Relaxed structures from a DFT study of one Pb atom on free-standing monolayer 1H-MoS2 with one Mo vacancy

They can include metastable forms and reference structures, such as a clean host or a free molecule. Learned potentials proposed many of the starting structures, and made any amorphous part.

A slab (Mo26PbS54), relaxed in r2SCAN+rVV10:
81
Lattice="14.2758 8.2421 0 -14.2758 8.2421 0 0 0 17" pbc="T T F"
S -7.907 4.574 6.125
S -4.732 4.564 6.148
S 4.73 4.564 6.148
S 7.905 4.574 6.125
S -6.333 7.315 6.118
S -3.156 7.327 6.127
S -0.001 7.321 6.145
S 3.154 7.327 6.127
S 6.331 7.315 6.118
S -7.963 10.078 6.141
S -4.775 10.067 6.114
S -1.573 10.097 6.129
S 1.571 10.097 6.129
S 4.773 10.067 6.114
S 7.96 10.078 6.141
S -3.218 12.802 6.145
S 3.216 12.801 6.145
S -3.118 1.811 6.239
S 3.116 1.811 6.238
S -1.573 4.546 6.213
S 1.571 4.546 6.212
S -9.51 7.333 6.17
S 9.508 7.333 6.17
S -0.001 12.914 6.183
S 12.653 7.304 6.327
S 1.621 15.545 6.326
S -0.001 1.661 6.548
Mo -4.75 2.753 7.733
Mo 4.748 2.753 7.733
Mo -9.472 5.474 7.704
Mo -6.328 5.488 7.686
Mo -3.178 5.52 7.711
Mo -0.001 5.523 7.744
Mo 3.176 5.52 7.711
Mo 6.326 5.488 7.686
Mo 9.47 5.475 7.704
Mo -7.895 8.238 7.69
Mo -4.755 8.24 7.672
Mo 4.752 8.24 7.672
Mo 7.893 8.238 7.691
Mo -1.581 8.262 7.688
Mo 1.579 8.262 7.688
Mo -6.359 10.985 7.681
Mo -3.193 10.964 7.682
Mo -0.001 11.025 7.696
Mo 3.191 10.964 7.682
Mo 6.357 10.985 7.681
Mo -1.693 13.736 7.724
Mo 1.691 13.736 7.723
Mo -1.591 2.779 7.846
Mo 1.589 2.779 7.845
Mo -11.028 8.243 7.798
Mo 11.026 8.243 7.798
S -6.315 7.321 9.241
S 6.313 7.32 9.241
S -3.173 7.363 9.246
S 3.171 7.363 9.246
S -4.776 10.057 9.234
S -1.584 10.093 9.244
S 1.582 10.093 9.244
S 4.774 10.057 9.234
S -0.001 12.886 9.246
S -7.897 4.56 9.251
S -4.762 4.6 9.268
S 4.759 4.599 9.267
S 7.894 4.56 9.251
S -1.619 4.679 9.314
S 1.617 4.679 9.314
S -9.401 7.299 9.277
S 9.399 7.299 9.277
S -0.001 7.375 9.263
S -11.062 10.078 9.345
S -7.914 10.07 9.255
S 7.912 10.07 9.255
S 11.059 10.078 9.345
S -3.251 12.749 9.258
S 3.249 12.749 9.258
S -12.362 7.146 9.47
S 12.36 7.146 9.471
S -0.001 2.21 9.611
Pb -0.001 16.44 10.886

A slab (Mo26PbS54), relaxed in r2SCAN+rVV10:
81
Lattice="14.2758 8.2421 0 -14.2758 8.2421 0 0 0 17" pbc="T T F"
S 0.038 2.067 6.914
S 7.879 4.549 6.936
S -7.892 4.56 6.938
S -4.739 4.565 6.939
S 4.743 4.589 6.941
S -1.59 4.664 6.921
S 1.612 4.684 6.924
S -12.47 7.242 6.915
S 12.416 7.167 6.895
S -9.414 7.297 6.924
S -6.309 7.3 6.931
S -3.165 7.343 6.936
S 6.306 7.319 6.934
S 9.395 7.281 6.922
S 0.003 7.37 6.938
S 3.168 7.372 6.93
S -4.786 10.044 6.934
S -7.931 10.055 6.941
S -1.591 10.083 6.938
S 1.584 10.098 6.938
S 4.777 10.073 6.936
S 7.937 10.066 6.938
S -3.274 12.737 6.922
S 3.244 12.776 6.921
S 3.189 1.841 6.961
S 11.128 10.052 6.969
S -0.007 12.853 6.969
Mo 4.765 2.751 8.497
Mo -1.595 2.888 8.498
Mo 1.648 2.894 8.498
Mo -9.465 5.472 8.497
Mo -6.313 5.48 8.497
Mo -3.168 5.524 8.497
Mo 6.315 5.491 8.497
Mo 9.445 5.453 8.497
Mo 0.006 5.552 8.497
Mo 3.175 5.561 8.497
Mo -10.947 8.223 8.498
Mo -7.873 8.212 8.497
Mo -4.754 8.228 8.497
Mo 7.874 8.227 8.497
Mo 10.932 8.171 8.498
Pb 14.242 8.225 8.508
Mo -1.586 8.265 8.497
Mo 1.589 8.278 8.497
Mo 4.748 8.254 8.497
Mo -3.214 10.948 8.497
Mo -6.363 10.967 8.497
Mo -0.006 11 8.497
Mo 3.2 10.98 8.497
Mo 6.364 10.979 8.497
Mo 9.523 10.98 8.498
Mo -1.734 13.624 8.498
Mo 1.703 13.659 8.498
S 3.19 1.842 10.035
S 11.127 10.052 10.027
S -0.007 12.853 10.027
S 0.038 2.073 10.087
S 7.879 4.549 10.059
S -7.892 4.56 10.056
S -4.739 4.566 10.056
S 4.743 4.589 10.053
S -1.59 4.665 10.075
S 1.613 4.686 10.071
S -12.464 7.239 10.087
S 12.411 7.164 10.106
S -9.413 7.297 10.071
S -6.309 7.3 10.064
S -3.165 7.343 10.059
S 6.305 7.319 10.06
S 9.394 7.281 10.072
S 0.003 7.371 10.056
S 3.168 7.372 10.064
S -4.786 10.044 10.06
S -7.93 10.055 10.053
S -1.591 10.083 10.057
S 1.584 10.098 10.056
S 4.777 10.072 10.059
S 7.936 10.066 10.057
S -3.274 12.737 10.073
S 3.245 12.775 10.075
